Relaxed point defects in Mg2GeO4 (Fd-3m)

Each is one defect in a periodic cell, named by the atoms that it adds and removes. Nearby atoms may have rearranged, and its site needn't be the most stable one. Unless it was free, the lattice is the bulk crystal's, which may come from another functional.

One interstitial Ni atom (Ge26Mg52NiO104, charge +2, atomic moments summing to 1.9 μB), loosely relaxed in r2SCAN:
183
Lattice="12.372 0 -4.124 4.124 -12.372 0 0 4.124 -12.372" pbc="T T T"
Mg 14.43 -2.071 -16.485
Ge 13.39 -7.23 -15.458
O 12.361 -8.258 -14.413
O 10.296 -6.199 -14.435
O 14.431 -6.196 -14.409
O 12.386 -4.128 -14.445
Mg 14.422 -4.133 -14.429
O 10.316 -2.055 -14.437
Mg 12.373 -2.071 -14.432
O 8.248 0.017 -14.444
Mg 10.308 0.001 -14.432
O 12.364 -0.012 -14.413
Mg 8.241 2.064 -14.429
O 10.308 2.062 -14.43
Mg 6.178 4.118 -14.429
Ge 11.35 -5.166 -13.418
Ge 7.21 -1.014 -13.41
Ge 11.339 3.086 -13.391
Mg 8.295 -4.078 -12.474
O 10.296 -8.257 -12.364
Mg 12.357 -8.255 -12.366
O 6.182 -8.24 -12.363
O 4.14 -6.204 -12.356
Mg 6.186 -6.193 -12.403
O 12.362 -6.202 -12.353
Mg 14.39 -6.199 -12.363
O 14.439 -4.155 -12.37
O 10.336 -4.106 -12.397
O 4.117 -2.068 -12.356
O 12.378 -2.067 -12.377
O 8.269 -2.036 -12.397
Mg 10.325 -2.049 -12.386
O 2.066 -0.015 -12.364
Mg 4.119 -0.006 -12.364
O 6.173 0.002 -12.358
O 10.318 0.003 -12.376
Mg 12.372 -0.011 -12.364
O 4.118 2.054 -12.352
Mg 6.175 2.057 -12.364
O 8.234 2.071 -12.373
O 14.449 -8.248 -12.329
O 8.233 -6.16 -12.347
O 6.215 -4.143 -12.342
O 12.381 2.076 -12.331
Ge 9.271 -7.221 -11.333
Ge 5.152 -3.103 -11.332
Ge 13.417 -3.091 -11.34
Ge 1.025 1.013 -11.332
Ge 9.264 1.025 -11.347
O 8.425 -3.949 -10.487
Mg 6.183 -8.311 -10.355
Mg 4.069 -6.197 -10.351
Mg 10.411 -4.081 -10.356
Mg 8.292 -1.965 -10.355
O 4.148 -8.233 -10.293
O 8.217 -8.248 -10.274
O 12.331 -8.245 -10.306
O 10.281 -6.158 -10.29
Mg 12.367 -6.197 -10.3
O 14.455 -6.228 -10.312
O 6.256 -6.121 -10.265
O 4.128 -4.161 -10.277
O 12.405 -4.147 -10.293
O 2.061 -2.084 -10.302
O 6.21 -2.09 -10.291
O 10.335 -2.044 -10.328
O 4.127 -0.007 -10.305
Mg 6.174 -0.003 -10.306
O 8.221 0.014 -10.297
O 12.392 -0.027 -10.306
Mg 4.116 2.043 -10.304
O 10.278 2.029 -10.275
O 2.06 2.052 -10.283
O 6.16 2.056 -10.302
Mg 14.323 -8.303 -10.248
Mg 12.321 1.952 -10.247
Ge 7.447 -4.927 -9.506
Ge 11.32 -9.295 -9.262
Ge 3.089 -1.039 -9.274
Ge 11.35 -1.04 -9.256
O 8.208 -6.119 -8.31
O 6.255 -4.167 -8.313
O 10.287 -4.139 -8.273
O 8.232 -2.089 -8.272
O 12.357 -10.321 -8.225
Mg 14.408 -10.337 -8.216
Mg 8.291 -8.306 -8.236
O 14.4 -8.281 -8.204
O 6.11 -8.218 -8.167
O 10.296 -8.234 -8.231
O 4.157 -6.265 -8.169
Ni 6.183 -6.193 -8.24
Mg 10.343 -6.188 -8.24
O 12.373 -6.185 -8.248
Mg 4.073 -4.082 -8.242
Mg 12.379 -4.132 -8.234
O 4.137 -2.073 -8.236
O 12.379 -2.086 -8.228
Mg 6.184 -2.03 -8.242
O 2.056 -0.013 -8.228
O 6.183 -0.003 -8.25
Mg 8.241 -0.005 -8.237
O 10.295 -0.018 -8.227
Mg 2.056 2.015 -8.235
O 4.102 2.057 -8.242
Ge 13.387 -7.221 -7.185
Ge 9.274 -3.099 -7.21
Ge 5.151 1.023 -7.203
Ge 4.917 -7.457 -6.973
O 6.154 -10.295 -6.187
O 10.302 -10.303 -6.175
Mg 12.363 -10.317 -6.169
O 14.421 -10.331 -6.165
Mg 10.313 -8.254 -6.172
O 12.35 -8.259 -6.159
O 8.235 -8.225 -6.201
O 6.109 -6.262 -6.214
O 10.304 -6.191 -6.194
O 14.44 -6.188 -6.167
O 8.217 -4.153 -6.186
O 4.148 -4.138 -6.204
O 12.375 -4.129 -6.188
O 2.08 -2.072 -6.172
Mg 4.124 -2.059 -6.174
O 6.181 -2.067 -6.195
O 10.305 -2.075 -6.172
Mg 12.371 -2.078 -6.173
Mg 2.066 -0.012 -6.172
O 4.112 -0.009 -6.173
O 8.248 -0.003 -6.189
Mg 10.306 -0.014 -6.171
O 12.365 -0.031 -6.158
Mg 8.295 -6.188 -6.127
Mg 6.182 -4.074 -6.123
O 3.938 -8.436 -5.992
Ge 7.212 -9.283 -5.146
Ge 15.452 -9.295 -5.133
Ge 3.094 -5.165 -5.146
Ge 11.345 -5.157 -5.145
Ge 7.215 -1.028 -5.145
O 4.096 -10.351 -4.08
O 8.247 -10.317 -4.122
Mg 10.304 -10.315 -4.117
O 12.359 -10.313 -4.116
O 10.307 -8.255 -4.131
Mg 12.368 -8.255 -4.116
O 14.428 -8.255 -4.099
O 6.149 -8.242 -4.136
O 4.132 -6.226 -4.131
Mg 6.179 -6.193 -4.075
O 8.224 -6.181 -4.122
O 12.376 -6.197 -4.115
O 2.068 -4.13 -4.113
O 6.182 -4.146 -4.115
Mg 8.245 -4.12 -4.109
O 10.297 -4.126 -4.119
Mg 2.065 -2.072 -4.113
O 4.122 -2.069 -4.127
O 8.246 -2.072 -4.117
Mg 10.306 -2.069 -4.115
O 12.366 -2.066 -4.113
O 2.068 -0.017 -4.121
Mg 4.121 -0.009 -4.115
O 6.173 0.001 -4.114
O 10.315 -0.012 -4.112
Mg 12.366 -0.017 -4.121
Mg 4.069 -8.308 -4.004
Ge 5.156 -11.373 -3.068
Ge 9.284 -7.213 -3.098
Ge 5.147 -3.097 -3.076
O 6.192 -10.309 -2.057
Mg 8.246 -10.32 -2.062
Mg 6.182 -8.255 -2.053
O 8.232 -8.259 -2.091
O 2.056 -2.078 -2.058
O 4.124 0.005 -2.058
O 4.133 -8.25 -2.016
Mg 4.118 -6.19 -2.045
O 6.173 -6.201 -2.049
Mg 2.061 -4.133 -2.05
O 4.116 -4.143 -2.048
O 6.184 -2.061 -2.047
Ge 3.093 -1.041 -1.03

One interstitial Ni atom (Ge26Mg52NiO104, charge +1, atomic moments summing to 1 μB), relaxed in r2SCAN:
183
Lattice="12.372 0 -4.124 4.124 -12.372 0 0 4.124 -12.372" pbc="T T T"
Ge 13.386 -7.216 -15.476
O 12.355 -8.248 -14.432
O 10.294 -6.18 -14.446
O 14.414 -6.176 -14.445
O 12.371 -4.114 -14.445
Mg 14.428 -4.12 -14.435
Mg 12.385 -2.059 -14.413
O 10.332 -2.05 -14.405
O 8.249 0.028 -14.414
Mg 10.308 0.003 -14.422
O 12.362 0 -14.425
Mg 8.24 2.078 -14.421
O 10.292 2.052 -14.445
Ge 11.339 -5.151 -13.41
Ge 7.206 -1.016 -13.394
Ge 11.324 3.086 -13.411
O 10.306 -8.253 -12.384
O 6.168 -8.247 -12.38
Mg 12.357 -8.246 -12.376
O 14.419 -8.248 -12.368
O 4.112 -6.199 -12.386
Mg 6.161 -6.199 -12.426
O 8.232 -6.171 -12.365
O 12.365 -6.194 -12.376
Mg 14.385 -6.181 -12.394
O 6.188 -4.13 -12.372
Mg 8.258 -4.1 -12.419
O 10.309 -4.104 -12.385
O 14.424 -4.126 -12.381
Mg 2.066 -2.058 -12.356
O 4.109 -2.049 -12.365
O 8.259 -2.048 -12.382
Mg 10.32 -2.048 -12.358
O 12.369 -2.046 -12.37
O 2.06 0 -12.37
Mg 4.115 0.005 -12.363
O 6.169 0.011 -12.354
O 10.314 0.003 -12.371
Mg 12.372 0.005 -12.369
O 4.122 2.057 -12.37
Mg 6.177 2.066 -12.366
O 8.232 2.073 -12.371
O 12.372 2.067 -12.366
Ge 9.281 -7.216 -11.346
Ge 5.144 -3.09 -11.346
Ge 13.404 -3.082 -11.338
Ge 1.027 1.037 -11.335
Ge 9.265 1.029 -11.341
O 6.133 -6.193 -10.408
O 8.29 -4.037 -10.416
Mg 6.179 -8.255 -10.333
O 8.234 -8.27 -10.326
Mg 14.378 -8.272 -10.297
O 4.121 -8.247 -10.314
O 12.358 -8.24 -10.321
Mg 4.08 -6.188 -10.35
O 10.346 -6.172 -10.344
Mg 12.389 -6.177 -10.324
O 14.446 -6.199 -10.326
O 4.124 -4.131 -10.297
Mg 10.331 -4.116 -10.33
O 12.376 -4.126 -10.305
O 2.061 -2.067 -10.304
O 6.192 -2.076 -10.295
O 10.306 -2.061 -10.312
Mg 8.258 -2.023 -10.329
O 4.126 0.004 -10.307
Mg 6.175 -0.003 -10.302
O 8.227 -0.002 -10.301
O 12.376 0.004 -10.313
Mg 12.342 2.03 -10.299
O 2.062 2.073 -10.297
Mg 4.115 2.052 -10.317
O 6.169 2.055 -10.31
O 10.289 2.052 -10.294
Ge 7.214 -5.098 -9.532
Ge 11.344 -9.292 -9.286
Ge 3.095 -1.033 -9.27
Ge 11.34 -1.029 -9.275
O 8.369 -6.178 -8.577
Mg 8.305 -8.281 -8.286
O 4.032 -6.187 -8.302
Mg 10.374 -6.188 -8.284
O 12.395 -6.172 -8.268
O 6.237 -4.187 -8.251
O 10.312 -4.136 -8.254
Mg 12.383 -4.113 -8.253
O 8.234 -2.081 -8.25
O 12.367 -10.322 -8.24
Mg 14.423 -10.319 -8.242
O 14.419 -8.264 -8.245
O 6.165 -8.23 -8.222
O 10.322 -8.236 -8.246
Mg 4.096 -4.128 -8.241
O 4.138 -2.075 -8.24
Mg 6.187 -2.066 -8.242
O 12.374 -2.064 -8.241
O 2.06 0.009 -8.238
O 6.187 -0.012 -8.248
Mg 8.243 -0.006 -8.245
O 10.295 -0.003 -8.239
Mg 2.057 2.059 -8.246
O 4.117 2.073 -8.249
Ni 6.917 -6.096 -7.463
Ge 4.932 -7.293 -7.237
Ge 13.406 -7.214 -7.211
Ge 9.275 -3.108 -7.214
Ge 5.153 1.028 -7.218
O 6.175 -10.287 -6.193
O 10.307 -10.3 -6.184
Mg 12.373 -10.316 -6.186
O 14.418 -10.324 -6.192
O 4.015 -8.332 -6.156
Mg 10.359 -8.273 -6.212
O 12.381 -8.261 -6.174
O 8.247 -8.156 -6.194
O 10.441 -6.2 -6.205
O 14.419 -6.173 -6.16
O 8.244 -4.174 -6.152
O 4.103 -4.088 -6.191
O 12.399 -4.097 -6.194
O 6.176 -2.063 -6.186
O 10.305 -2.071 -6.178
Mg 12.376 -2.053 -6.188
O 2.061 -2.042 -6.18
Mg 4.106 -2.044 -6.187
Mg 2.058 0.011 -6.184
O 4.113 0.002 -6.181
O 8.246 0.003 -6.192
Mg 10.304 -0.005 -6.187
O 12.358 -0.008 -6.184
Mg 6.133 -4.064 -6.076
O 5.805 -6.183 -6.032
Mg 8.581 -6.167 -5.855
Ge 15.446 -9.282 -5.16
Ge 7.207 -9.249 -5.16
Ge 3.088 -5.153 -5.148
Ge 11.413 -5.127 -5.128
Ge 7.21 -1.019 -5.148
O 4.107 -10.308 -4.125
O 8.248 -10.289 -4.137
Mg 10.301 -10.298 -4.126
O 12.35 -10.301 -4.137
Mg 4.095 -8.25 -4.108
O 6.167 -8.228 -4.118
O 10.298 -8.223 -4.139
Mg 12.377 -8.246 -4.121
O 14.429 -8.239 -4.115
O 4.074 -6.193 -4.068
O 12.398 -6.189 -4.09
O 2.058 -4.108 -4.119
O 6.179 -4.126 -4.084
Mg 8.219 -4.083 -4.061
O 10.297 -4.14 -4.126
Mg 2.058 -2.054 -4.127
O 8.242 -2.06 -4.114
Mg 10.303 -2.064 -4.124
O 12.357 -2.062 -4.128
O 4.117 -2.047 -4.127
O 2.064 0.002 -4.134
Mg 4.115 0.013 -4.126
O 6.171 0.017 -4.121
O 10.301 -0.01 -4.132
Mg 12.359 -0.006 -4.13
Mg 6.141 -6.177 -4.049
O 8.22 -6.156 -3.993
Ge 5.143 -11.344 -3.098
Ge 5.131 -3.072 -3.066
Ge 9.3 -7.229 -3.028
Mg 10.301 -12.364 -2.063
O 6.187 -10.301 -2.077
Mg 8.24 -10.313 -2.065
O 8.228 -8.267 -2.054
O 4.116 -8.241 -2.059
Mg 6.167 -8.25 -2.058
Mg 2.069 -4.115 -2.062
O 2.059 -2.062 -2.073
O 4.123 0.014 -2.071
Mg 4.098 -6.185 -2.036
O 6.157 -6.191 -2.03
O 4.111 -4.124 -2.041
O 6.184 -2.045 -2.048
Ge 3.09 -1.029 -1.035

One interstitial Fe atom (FeGe12Mg24O48, charge +2, atomic moments summing to 3.9 μB), loosely relaxed in r2SCAN:
85
Lattice="8.248 -4.124 4.124 8.248 4.124 -4.124 4.124 8.248 4.124" pbc="T T T"
O 6.215 2.09 -2.087
O 8.237 4.198 -1.968
Mg 10.292 4.216 -2.013
O 10.253 6.233 -1.98
Ge 7.212 3.097 -1.008
Ge 11.352 7.235 -1.009
O 10.394 4.013 -0.052
Mg 16.412 0.106 0.043
O 8.269 2.041 -0.01
Mg 10.334 1.988 -0.021
O 12.371 2.044 -0.016
O 4.108 2.056 -0.01
Mg 4.11 4.101 0
O 6.165 4.118 0.015
Mg 12.42 4.088 -0.021
O 14.413 4.125 0.01
Mg 14.424 6.147 -0.005
O 12.347 6.168 0.044
O 10.353 8.3 0.019
O 12.452 10.3 0.001
O 1.869 0.206 0.182
O 8.237 6.185 0.3
Ge 5.122 0.985 0.996
Ge 13.395 1.023 1.037
Ge 9.369 4.917 0.996
Ge 13.34 9.138 1.095
O 8.392 8.356 1.914
O 4.095 -0.052 2.041
O 8.251 -0.017 2.047
O 10.29 2.053 2.037
Mg 16.471 2.106 2.015
Mg 6.145 4.011 2.026
O 12.342 4.12 2.047
O 6.257 6.08 2.012
O 16.501 8.255 2.036
O 14.448 10.282 1.973
O 10.326 -2.062 2.07
Mg 12.372 -2.033 2.06
Mg 10.308 -0.016 2.056
O 12.361 0.002 2.075
O 6.169 2.001 2.055
Mg 8.231 1.99 2.059
O 14.436 2.071 2.067
O 4.135 4.125 2.06
O 8.238 4.055 2.065
Mg 14.421 4.123 2.067
O 16.48 4.12 2.067
Mg 12.399 6.131 2.099
O 10.114 6.166 2.087
O 14.433 6.177 2.05
O 12.335 8.149 2.129
Mg 10.376 8.342 2.055
Ge 7.993 6.706 2.263
Ge 7.197 -1.016 3.086
Ge 11.336 3.056 3.09
Ge 15.467 7.22 3.079
Fe 6.352 6.752 3.942
Mg 16.538 4.25 4.031
O 8.295 6.083 3.997
O 8.22 -2.011 4.135
Mg 10.287 -2.015 4.137
O 10.318 0.003 4.116
O 8.228 2.025 4.109
O 12.367 2.033 4.129
Mg 14.364 2.029 4.065
Mg 8.282 4.019 4.147
O 6.18 4.106 4.112
O 10.313 4.098 4.127
O 14.474 4.079 4.136
O 12.388 6.138 4.131
O 16.519 6.232 4.12
Mg 18.564 6.221 4.118
O 10.298 8.194 4.092
O 14.414 8.241 4.106
O 18.558 8.248 4.12
Mg 10.378 6.139 4.183
Mg 12.365 8.201 4.166
Ge 9.282 1.021 5.15
Ge 13.437 5.115 5.19
Mg 12.338 2.041 6.152
O 10.308 2.059 6.194
Mg 10.32 4.108 6.188
O 12.387 4.077 6.218
Mg 8.288 6.161 6.202
O 10.305 6.165 6.182

One interstitial Fe atom (FeGe12Mg24O48, charge +4, atomic moments summing to 1.9 μB), loosely relaxed in r2SCAN:
85
Lattice="8.248 -4.124 4.124 8.248 4.124 -4.124 4.124 8.248 4.124" pbc="T T T"
Mg 12.45 2.054 -1.993
O 8.28 4.191 -2.009
Mg 10.316 4.203 -2.013
O 10.277 6.201 -2.025
Ge 7.225 3.123 -1.022
Ge 11.354 7.231 -1.032
O 10.399 4.015 -0.054
Mg 16.402 0.087 0.028
O 4.105 2.04 -0.01
Mg 10.351 2 0.045
O 8.285 2.06 -0.028
O 12.362 2.05 -0.003
O 6.179 4.149 0.008
Mg 12.432 4.092 -0.011
O 14.432 4.096 0.011
O 12.369 6.203 0.048
O 10.376 8.307 0.014
O 12.558 10.306 0.008
Mg 8.234 -0.056 0.087
O 8.21 6.166 0.301
Ge 5.122 0.98 1.007
Ge 13.397 1.023 1.035
Ge 9.336 4.87 0.987
Ge 13.241 9.072 1.194
O 8.378 8.393 1.901
O 14.433 10.299 1.861
Mg 12.372 -2.009 2.049
O 14.453 2.069 2.044
Mg 16.482 2.11 2.004
Mg 6.137 4.002 1.997
O 12.338 4.126 2.048
O 14.432 6.218 2.013
O 16.49 8.293 2.022
O 10.372 10.358 2.013
O 10.33 -2.081 2.086
O 4.088 -0.052 2.054
O 8.261 -0.019 2.066
Mg 10.31 -0.016 2.065
O 12.359 0.009 2.073
O 6.167 2.008 2.061
Mg 8.226 1.985 2.07
O 10.275 2.072 2.062
O 4.147 4.146 2.058
O 8.198 4.066 2.09
Mg 14.431 4.124 2.059
O 16.485 4.116 2.058
Mg 12.414 6.104 2.118
O 10.007 6.158 2.117
Mg 10.344 8.376 2.075
O 6.31 6.211 2.171
Ge 8.084 6.727 2.196
O 12.267 8.091 2.197
Ge 7.231 -1.041 3.102
Ge 11.332 3.073 3.099
Ge 15.465 7.244 3.066
Mg 14.347 2.049 4.017
Mg 16.527 4.279 4.01
O 8.124 6.216 3.976
Fe 6.267 6.461 4.028
O 8.279 -2.063 4.126
Mg 10.315 -2.037 4.117
O 10.319 -0.003 4.12
Mg 12.352 -0.02 4.115
Mg 6.192 1.975 4.102
O 8.218 2.041 4.113
O 12.368 2.044 4.128
O 10.304 4.135 4.126
O 14.477 4.07 4.13
O 6.181 4.323 4.107
O 12.408 6.131 4.141
Mg 18.504 6.239 4.096
O 16.496 6.251 4.111
O 10.287 8.183 4.103
O 18.556 8.247 4.112
O 14.402 8.269 4.078
Mg 8.303 4.016 4.155
Mg 10.422 6.151 4.214
O 6.106 8.149 4.196
Ge 9.278 1.02 5.14
Ge 13.447 5.1 5.197
Mg 12.289 2.049 6.118
O 10.291 2.07 6.191
Mg 10.318 4.116 6.188
O 12.392 4.064 6.229
O 10.32 6.163 6.193

One interstitial Fe atom (FeGe12Mg24O48, atomic moments summing to 3.8 μB), loosely relaxed in r2SCAN:
85
Lattice="8.248 -4.124 4.124 8.248 4.124 -4.124 4.124 8.248 4.124" pbc="T T T"
O 8.275 4.183 -2.09
O 10.321 6.226 -2.077
Mg 10.369 4.21 -2.037
O 10.672 2.321 -1.823
Ge 7.258 3.086 -1.069
Ge 11.357 7.256 -1.027
O 12.087 10.416 -0.194
O 2.041 -0.002 0.016
O 10.294 0.038 -0.025
O 8.281 2.045 0.006
Mg 2.076 2.055 -0.015
O 4.116 2.072 -0.046
Mg 4.139 4.108 -0.022
O 6.2 4.114 -0.045
O 14.452 4.123 -0.014
O 10.35 4.176 0.006
Mg 12.377 4.177 0.011
Mg 6.204 6.181 -0.01
O 8.239 6.209 -0.024
O 12.388 6.211 -0.002
O 10.266 8.268 -0.01
Mg 10.369 2.116 0.058
O 12.437 2.124 0.08
Ge 5.169 1.068 0.996
Ge 9.272 5.167 0.997
Fe 14.762 9.305 1.036
Ge 13.431 1.044 1.069
Ge 12.592 9.662 1.374
O 8.283 0.002 2.027
Mg 10.325 -0.002 2.036
Mg 8.253 2.035 2.019
O 6.231 2.062 2.004
O 4.141 4.131 2.027
Mg 6.215 4.098 1.998
O 8.276 4.082 1.985
O 12.403 4.145 2.047
Mg 14.446 4.131 2.045
O 16.49 4.117 2.047
O 6.172 6.161 2.038
Mg 12.347 6.177 2.044
O 14.42 6.187 2.014
O 8.178 8.243 2.048
O 16.484 8.304 1.992
O 10.263 10.295 2.018
O 10.308 -2.053 2.052
O 12.372 -0.01 2.058
O 4.184 0.088 2.092
O 10.327 2.058 2.067
O 14.476 2.078 2.084
Mg 16.518 2.084 2.054
O 10.259 6.158 2.09
O 12.095 8.095 2.136
Mg 10.158 8.172 2.08
Mg 4.361 -1.903 2.207
Ge 15.421 7.247 3.044
Ge 7.271 -1.011 3.091
Ge 11.394 3.084 3.069
Ge 7.169 7.192 3.101
O 6.414 3.937 3.911
Mg 8.43 3.986 3.971
Mg 18.403 6.23 4.016
O 8.278 -2.057 4.127
O 10.338 -0.033 4.086
Mg 6.207 2.032 4.067
O 8.276 1.992 4.053
O 12.405 2.037 4.102
O 10.376 4.128 4.112
O 14.435 4.113 4.094
Mg 16.465 4.125 4.098
Mg 10.34 6.176 4.113
O 12.383 6.183 4.102
O 16.428 6.195 4.094
O 10.268 8.215 4.12
Mg 12.344 8.225 4.116
O 18.518 8.282 4.084
O 8.227 6.137 4.161
Ge 9.288 0.987 5.11
Ge 13.413 5.153 5.132
O 10.263 2.086 6.108
Mg 12.348 2.054 6.136
Mg 10.342 4.128 6.156
O 12.381 4.121 6.159
O 10.403 6.179 6.162
Mg 16.46 6.189 6.162
Mg 12.341 4.151 8.209

One interstitial Fe atom (FeGe12Mg24O48, charge -2, atomic moments summing to 2 μB), loosely relaxed in r2SCAN:
85
Lattice="8.248 -4.124 4.124 8.248 4.124 -4.124 4.124 8.248 4.124" pbc="T T T"
O 6.123 2.065 -2.066
O 8.279 4.169 -2.062
Mg 10.384 4.256 -2.025
Mg 8.318 6.227 -2.025
O 10.397 6.325 -1.962
O 10.568 2.324 -1.917
Ge 7.242 3.076 -1.096
Ge 11.498 7.41 -0.868
O 6.205 4.128 -0.083
O 12.046 10.496 -0.132
O 6.162 -0.024 0.025
O 14.4 0.049 -0.004
Mg 16.489 0.027 0.024
O 10.288 0.054 -0.023
O 4.125 2.083 -0.031
O 8.272 2.061 -0.037
Mg 10.324 2.112 -0.028
Mg 12.39 4.128 0.003
O 14.469 4.12 -0.006
O 10.349 4.161 0.005
O 12.451 6.059 0.029
O 8.215 6.199 -0.016
O 2.012 0.149 0.062
Mg 2.096 2.118 0.065
O 12.405 2.105 0.053
O 10.071 8.31 0.079
Ge 12.648 8.88 0.598
Ge 5.155 1.058 1.011
Ge 9.29 5.185 0.992
Ge 13.417 1.055 1.067
Mg 6.231 4.116 1.941
O 4.178 4.158 1.882
O 6.132 6.171 1.942
O 8.278 0.015 2.024
Mg 10.316 0.011 2.024
O 12.356 -0.003 2.05
O 6.238 2.061 1.996
Mg 8.257 2.063 2.004
O 10.321 2.064 2.024
O 8.311 4.09 1.982
O 12.408 4.132 2.046
Mg 14.445 4.154 2.043
Mg 12.347 6.183 2.047
O 14.426 6.214 2.018
O 6.283 -2.078 2.077
O 10.293 -2.024 2.075
O 4.19 0.037 2.083
O 14.47 2.096 2.07
O 16.466 4.133 2.063
O 10.29 6.158 2.086
Mg 10.129 8.197 2.117
O 16.55 8.248 2.064
Mg 8.195 10.272 2.083
Mg 4.305 -1.99 2.166
O 12.085 8.147 2.2
O 8.102 8.184 2.161
Ge 11.381 3.081 3.048
Ge 7.283 -1.011 3.102
Ge 15.428 7.262 3.06
Ge 7.043 7.106 3.236
O 6.536 3.942 3.843
Mg 8.461 4.004 4.031
O 10.329 -0.004 4.07
Mg 12.399 -0.001 4.069
Mg 6.225 2.038 4.06
O 8.303 1.99 4.058
O 12.39 2.045 4.073
Mg 14.43 2.058 4.091
O 10.411 4.113 4.134
O 14.402 4.129 4.088
Mg 10.369 6.181 4.134
O 12.395 6.194 4.118
O 16.386 6.201 4.147
Mg 18.383 6.224 4.092
Mg 12.346 8.267 4.098
O 8.289 -2.029 4.166
Mg 16.395 4.117 4.179
O 8.395 6.078 4.218
Fe 6.457 5.434 4.878
Ge 9.293 0.984 5.141
Ge 13.413 5.164 5.163
O 10.27 2.069 6.145
Mg 12.344 2.058 6.145
Mg 10.354 4.115 6.199
O 12.383 4.135 6.187

One interstitial Fe atom (FeGe12Mg24O48, charge -1, atomic moments summing to 2.8 μB), loosely relaxed in r2SCAN:
85
Lattice="8.248 -4.124 4.124 8.248 4.124 -4.124 4.124 8.248 4.124" pbc="T T T"
O 8.269 4.186 -2.087
Mg 10.374 4.234 -2.055
O 10.313 6.246 -2.068
O 10.692 2.352 -1.879
Ge 7.263 3.036 -1.113
Ge 11.347 7.264 -1.015
O 12.044 10.418 -0.181
O 6.211 4.085 -0.079
O 10.296 0.044 -0.039
O 14.4 0.028 -0.014
O 2.002 0.114 0.022
O 8.292 2.041 0.008
O 4.11 2.08 -0.027
Mg 10.365 2.117 0.005
Mg 4.148 4.103 -0.025
O 10.353 4.182 -0.005
Mg 12.382 4.177 -0.004
O 14.452 4.152 -0.012
O 8.24 6.197 -0.029
O 12.393 6.221 -0.003
O 10.245 8.253 0.01
O 12.435 2.122 0.073
Ge 5.172 1.067 1
Ge 9.277 5.165 1.003
Ge 13.421 1.04 1.069
Ge 12.679 9.602 1.338
O 6.13 6.145 1.932
O 8.284 0.015 2.03
Mg 10.326 0.009 2.021
O 6.235 2.071 2.005
Mg 8.26 2.052 2.019
O 10.331 2.061 2.037
O 4.134 4.124 2.03
Mg 6.231 4.107 1.969
O 8.294 4.085 2.002
O 12.405 4.146 2.037
Mg 14.447 4.148 2.041
Mg 12.35 6.182 2.043
O 14.419 6.202 2.009
O 10.207 10.268 2.03
O 10.292 -2.035 2.05
O 12.361 -0.017 2.054
O 4.198 0.082 2.093
O 14.466 2.089 2.072
Mg 16.513 2.082 2.06
O 16.485 4.12 2.061
O 10.282 6.147 2.086
O 12.074 8.093 2.144
O 8.121 8.171 2.118
Mg 10.128 8.162 2.11
O 16.55 8.244 2.057
Mg 4.364 -1.964 2.195
Ge 15.435 7.245 3.047
Ge 7.269 -0.992 3.098
Ge 11.393 3.078 3.053
Ge 7.055 7.099 3.194
O 6.443 3.983 3.884
Mg 8.434 3.995 4.038
Mg 8.218 -4.097 4.104
O 8.265 -2.033 4.142
Mg 10.308 -2.035 4.116
O 10.335 -0.018 4.081
O 8.279 1.996 4.059
O 12.395 2.023 4.084
Mg 14.443 2.04 4.083
Mg 6.206 2.08 4.069
O 10.4 4.104 4.124
O 14.421 4.113 4.081
Mg 16.442 4.099 4.146
Mg 10.37 6.164 4.127
O 12.395 6.182 4.106
O 16.404 6.166 4.122
Mg 18.383 6.216 4.051
O 10.291 8.221 4.139
Mg 12.349 8.233 4.112
O 8.383 6.086 4.219
Fe 6.517 5.452 4.885
Ge 9.283 0.988 5.121
Ge 13.415 5.145 5.142
Mg 12.348 2.043 6.144
O 10.271 2.062 6.126
Mg 10.352 4.109 6.178
O 12.384 4.115 6.169
Mg 16.431 6.143 6.19
O 10.424 6.171 6.187

One interstitial Fe atom (FeGe12Mg24O48, charge +1, atomic moments summing to 2.9 μB), loosely relaxed in r2SCAN:
85
Lattice="8.248 -4.124 4.124 8.248 4.124 -4.124 4.124 8.248 4.124" pbc="T T T"
Mg 4.167 2.079 -2.077
Mg 12.42 2.038 -2.015
Mg 10.294 4.128 -2.008
O 8.235 4.155 -1.985
Mg 8.254 6.198 -2.007
O 10.274 6.163 -2.014
Ge 7.231 3.064 -1.009
Ge 11.344 7.165 -1.018
O 12.416 10.345 -0.056
O 10.321 -0.011 0.014
O 4.116 1.996 -0.023
O 8.266 2.025 0.014
Mg 10.313 2.031 -0.009
Mg 2.04 2.085 0.045
O 12.356 2.067 0.007
Mg 4.131 4.047 -0.033
O 6.156 4.056 -0.012
O 10.332 4.091 0.012
Mg 12.383 4.112 0.001
O 14.416 4.137 0.018
O 12.38 6.155 0.033
Mg 14.434 6.174 0.01
Mg 8.293 8.256 -0.031
O 10.37 8.27 -0.021
O 8.226 6.194 0.062
Mg 16.298 0.143 0.158
O 1.833 0.159 0.197
Ge 5.168 0.997 1.031
Ge 13.364 1.025 1.047
Ge 9.29 5.112 1.021
Ge 13.461 9.27 1.019
O 5.891 5.924 1.842
O 8.563 8.373 1.943
O 10.279 2.038 2.027
O 4.092 4.015 2.011
Mg 6.148 4.022 2.027
Mg 10.497 8.307 2.005
O 10.375 10.319 2.015
O 6.246 -2.111 2.112
O 10.344 -2.092 2.099
O 4.123 -0.035 2.059
O 8.259 -0.009 2.057
Mg 10.305 -0.024 2.065
O 12.349 -0.033 2.065
O 6.2 2.016 2.072
Mg 8.247 2.039 2.056
O 14.433 2.047 2.052
O 8.232 4.128 2.082
O 12.373 4.122 2.052
Mg 14.427 4.107 2.072
O 16.473 4.1 2.079
O 10.264 6.197 2.1
Mg 12.408 6.157 2.07
O 14.445 6.157 2.057
O 12.452 8.224 2.068
O 16.499 8.236 2.062
O 14.469 10.315 2.055
Ge 11.33 3.058 3.047
Ge 7.966 7.118 2.993
Ge 7.219 -1.007 3.119
Fe 5.799 7.149 3.099
Ge 15.467 7.2 3.095
O 12.335 1.984 4.038
O 10.307 -0.015 4.123
O 8.23 2.04 4.1
Mg 14.392 1.993 4.061
O 6.221 4.113 4.093
Mg 8.295 4.064 4.142
O 14.469 4.064 4.14
O 12.45 6.156 4.135
O 16.499 6.168 4.128
Mg 18.539 6.183 4.109
O 10.33 8.201 4.104
Mg 12.412 8.229 4.141
O 18.496 8.226 4.121
O 8.229 -2.008 4.184
O 10.365 4.07 4.156
Mg 10.491 6.107 4.211
O 8.549 6.056 4.26
Ge 9.234 0.993 5.139
Ge 13.466 5.11 5.182
Mg 12.145 1.869 6.011
O 10.232 2.048 6.19
Mg 10.294 4.092 6.203
O 12.427 4.034 6.255
